Relaxed surfaces of BaY2CuO5 (Pnma)

Miller indices refer to the conventional cell with roughly a = 12.2 Å, b = 5.7 Å, c = 7.1 Å. A slab's termination, or an adsorbate's site, needn't be the most stable one. Unless it was free, the lattice is the bulk crystal's, which may come from another functional.

A (011) slab with CO added as an adsorbate (8 Ba, 1 C, 8 Cu, 41 O and 16 Y atoms, net moment 2 μB), relaxed in r2SCAN with the first 18 atoms held:
74
Lattice="9.1233 0 0 0 12.1605 0 0 0 24.3818" pbc="T T F"
O 4.718 7.033 6.963
O 0.153 11.213 6.966
Ba 6.384 1.59 7.171
O 9.094 2.634 7.165
O 4.56 3.438 7.16
Ba 1.795 4.506 7.186
Cu 3.007 7.538 7.292
Cu 7.567 10.703 7.296
O 1.263 7.26 7.818
O 5.825 10.979 7.825
Y 0.978 0.885 8.006
Y 5.542 5.199 7.999
O 3.232 0.84 8.1
O 7.8 5.24 8.099
O 7.815 8.988 8.145
O 3.253 9.254 8.143
Y 5.548 8.712 8.19
Y 0.987 9.53 8.188
Y 3.915 2.606 9.249
Y 8.515 3.485 9.238
O 1.639 2.864 9.344
Y 8.441 6.921 9.34
Y 3.894 11.314 9.311
O 8.364 1.14 9.406
O 6.207 3.157 9.398
O 3.789 4.927 9.393
O 6.101 6.973 9.504
O 1.559 11.268 9.489
O 5.209 0.863 10.262
O 0.551 5.253 10.265
O 0.562 8.787 10.297
O 5.116 9.473 10.297
Ba 7.45 11.058 10.348
Ba 2.884 7.181 10.356
Cu 6.601 1.988 10.794
Cu 2.067 4.121 10.782
Cu 6.328 8.065 11.097
Cu 1.777 10.202 11.093
Ba 0.993 1.102 11.525
O 7.801 3.24 11.496
O 3.321 2.753 11.554
O 7.828 6.907 11.626
O 3.282 11.396 11.593
Ba 5.464 4.985 11.711
O 6.868 0.932 12.282
O 2.338 5.229 12.334
O 4.64 7.3 12.418
O 0.04 11.033 12.389
O 2.21 8.973 12.527
O 6.778 9.311 12.541
Y 4.503 0.867 12.635
Y 9.074 5.269 12.599
Y 9.041 8.677 12.639
Y 4.483 9.618 12.641
Y 7.388 2.672 13.709
O 5.147 2.801 13.743
O 0.615 3.212 13.688
Y 2.937 3.507 13.677
O 7.156 4.915 13.84
O 0.635 6.917 13.782
O 5.231 11.359 13.777
Y 2.892 6.992 13.853
Y 7.478 11.246 13.879
O 2.587 1.216 14.04
Cu 0.848 1.506 14.55
Ba 6.496 7.398 14.576
O 3.93 5.235 14.669
O 3.869 8.743 14.705
O 8.578 9.587 14.695
Ba 2.005 10.558 14.764
O 8.265 0.966 14.862
Cu 5.474 4.224 15.206
C 6.172 3.932 16.788
O 6.6 3.771 17.837

A (011) slab with H2O added as an adsorbate (8 Ba, 8 Cu, 2 H, 41 O and 16 Y atoms), relaxed in r2SCAN with the first 18 atoms held:
75
Lattice="9.1233 0 0 0 12.1605 0 0 0 24.3818" pbc="T T F"
O 4.718 7.033 6.963
O 0.153 11.213 6.966
Ba 6.384 1.59 7.171
O 9.094 2.634 7.165
O 4.56 3.438 7.16
Ba 1.795 4.506 7.186
Cu 3.007 7.538 7.292
Cu 7.567 10.703 7.296
O 1.263 7.26 7.818
O 5.825 10.979 7.825
Y 0.978 0.885 8.006
Y 5.542 5.199 7.999
O 3.232 0.84 8.1
O 7.8 5.24 8.099
O 7.815 8.988 8.145
O 3.253 9.254 8.143
Y 5.548 8.712 8.19
Y 0.987 9.53 8.188
Y 3.943 2.591 9.248
Y 8.505 3.488 9.249
Y 8.462 6.918 9.304
Y 3.889 11.322 9.315
O 8.365 1.159 9.433
O 1.653 2.858 9.363
O 6.212 3.228 9.356
O 3.787 4.936 9.421
O 6.113 6.965 9.5
O 1.555 11.255 9.513
O 0.593 5.268 10.242
O 5.151 0.814 10.262
O 0.604 8.769 10.316
O 5.099 9.439 10.303
Ba 7.376 11.102 10.338
Ba 2.888 7.185 10.381
Cu 6.643 1.987 10.789
Cu 2.092 4.134 10.793
Cu 6.323 8.04 11.098
Cu 1.788 10.191 11.141
Ba 1.016 1.065 11.517
Ba 5.538 4.978 11.516
O 3.335 2.787 11.575
O 7.878 3.388 11.576
O 7.858 6.872 11.607
O 3.274 11.37 11.605
O 9.108 10.99 12.317
O 6.895 0.912 12.368
O 2.239 5.253 12.425
O 4.624 7.21 12.408
Y 9.043 5.174 12.505
O 6.768 9.288 12.52
Y 4.52 0.842 12.597
Y 9.008 8.716 12.565
O 2.184 8.931 12.67
Y 4.481 9.603 12.652
Y 7.461 2.603 13.71
O 5.19 2.902 13.744
O 0.62 3.138 13.724
Y 2.883 3.472 13.689
O 5.247 11.349 13.758
Y 7.475 11.287 13.844
O 0.423 6.88 13.899
O 2.653 1.235 14.038
Y 2.973 6.984 13.971
O 7.196 4.867 14.051
Cu 0.915 1.405 14.56
Cu 5.464 4.605 14.584
Ba 6.612 7.674 14.706
O 4.211 8.669 14.68
O 8.519 9.543 14.672
H 0.63 7.096 14.844
O 8.319 0.919 14.905
O 3.762 5.124 14.925
Ba 1.974 10.163 15.128
O 1.755 7.702 15.896
H 2.051 7.255 16.69

A (011) slab with H2O added as an adsorbate (8 Ba, 8 Cu, 2 H, 41 O and 16 Y atoms), relaxed in r2SCAN with the first 18 atoms held:
75
Lattice="9.1233 0 0 0 12.1605 0 0 0 24.3818" pbc="T T F"
O 4.718 7.033 6.963
O 0.153 11.213 6.966
Ba 6.384 1.59 7.171
O 9.094 2.634 7.165
O 4.56 3.438 7.16
Ba 1.795 4.506 7.186
Cu 3.007 7.538 7.292
Cu 7.567 10.703 7.296
O 1.263 7.26 7.818
O 5.825 10.979 7.825
Y 0.978 0.885 8.006
Y 5.542 5.199 7.999
O 3.232 0.84 8.1
O 7.8 5.24 8.099
O 7.815 8.988 8.145
O 3.253 9.254 8.143
Y 5.548 8.712 8.19
Y 0.987 9.53 8.188
Y 3.942 2.592 9.24
Y 8.516 3.495 9.268
Y 8.455 6.916 9.321
Y 3.901 11.328 9.297
O 8.372 1.157 9.449
O 1.653 2.868 9.357
O 6.219 3.229 9.352
O 3.807 4.921 9.426
O 6.114 6.974 9.516
O 1.543 11.263 9.505
O 5.166 0.819 10.224
O 0.6 5.29 10.268
Ba 2.88 7.154 10.346
O 0.545 8.786 10.303
O 5.123 9.448 10.315
Ba 7.439 11.067 10.325
Cu 6.669 1.977 10.767
Cu 2.079 4.105 10.804
Cu 6.343 8.064 11.117
Cu 1.801 10.173 11.082
Ba 5.545 4.962 11.519
Ba 1.013 1.053 11.615
O 3.314 2.729 11.576
O 7.884 3.387 11.568
O 3.291 11.374 11.577
O 7.841 6.894 11.651
O 6.886 0.884 12.347
O 2.289 5.201 12.405
O 2.257 8.835 12.424
O 9.096 10.949 12.399
Y 4.523 0.9 12.507
O 4.644 7.226 12.469
Y 9.095 5.245 12.584
Y 9.089 8.679 12.598
O 6.762 9.305 12.583
Y 4.427 9.592 12.603
Y 7.49 2.624 13.697
O 5.186 2.901 13.716
Y 2.853 3.435 13.726
O 0.64 3.038 13.752
O 0.611 6.959 13.823
Y 7.44 11.347 13.8
O 5.179 11.379 13.812
Y 2.858 7.023 13.88
O 2.757 1.193 14.074
O 7.166 4.874 14.071
Ba 6.451 7.507 14.546
Cu 5.414 4.57 14.598
O 4.007 8.746 14.74
Cu 0.926 1.285 14.79
O 8.15 0.94 14.906
O 3.728 5.17 14.913
O 8.216 9.469 14.88
H 8.902 9.506 15.552
Ba 3.407 11.149 15.577
O 1.166 12.093 16.163
H 0.242 12.067 16.432

A (011) slab (8 Ba, 8 Cu, 40 O and 16 Y atoms), relaxed in r2SCAN with the first 18 atoms held:
72
Lattice="9.1233 0 0 0 12.1605 0 0 0 24.3818" pbc="T T F"
O 4.718 7.033 6.963
O 0.153 11.213 6.966
Ba 6.384 1.59 7.171
O 9.094 2.634 7.165
O 4.56 3.438 7.16
Ba 1.795 4.506 7.186
Cu 3.007 7.538 7.292
Cu 7.567 10.703 7.296
O 1.263 7.26 7.818
O 5.825 10.979 7.825
Y 0.978 0.885 8.006
Y 5.542 5.199 7.999
O 3.232 0.84 8.1
O 7.8 5.24 8.099
O 7.815 8.988 8.145
O 3.253 9.254 8.143
Y 5.548 8.712 8.19
Y 0.987 9.53 8.188
Y 3.948 2.586 9.249
O 1.651 2.863 9.349
Y 8.506 3.495 9.26
Y 8.459 6.918 9.314
Y 3.899 11.325 9.311
O 8.365 1.155 9.441
O 6.215 3.221 9.356
O 3.799 4.926 9.425
O 6.11 6.97 9.506
O 1.547 11.27 9.507
O 5.161 0.798 10.256
O 0.6 5.283 10.257
O 0.562 8.788 10.304
O 5.118 9.45 10.308
Ba 2.873 7.167 10.361
Ba 7.432 11.075 10.361
Cu 6.651 1.974 10.787
Cu 2.091 4.105 10.784
Cu 6.341 8.053 11.097
Cu 1.781 10.186 11.095
Ba 1.001 1.084 11.522
Ba 5.558 4.994 11.519
O 3.314 2.711 11.574
O 7.871 3.373 11.578
O 7.833 6.877 11.624
O 3.27 11.364 11.625
O 6.885 0.891 12.375
O 2.325 5.19 12.374
O 4.632 7.234 12.449
O 0.068 11.005 12.446
O 2.218 8.94 12.527
O 6.78 9.297 12.531
Y 4.534 0.838 12.569
Y 9.096 5.242 12.567
Y 9.048 8.665 12.626
Y 4.486 9.576 12.628
Y 7.447 2.631 13.694
O 5.178 2.906 13.739
O 0.617 3.174 13.737
Y 2.885 3.449 13.692
O 0.636 6.919 13.78
O 5.199 11.323 13.779
Y 2.893 6.964 13.877
Y 7.454 11.277 13.877
O 2.607 1.182 14.063
O 7.168 4.9 14.063
Cu 0.865 1.46 14.589
Cu 5.425 4.621 14.586
Ba 6.625 7.66 14.704
O 3.886 8.72 14.717
O 8.454 9.523 14.718
Ba 2.056 10.578 14.704
O 8.279 0.947 14.917
O 3.715 5.131 14.916
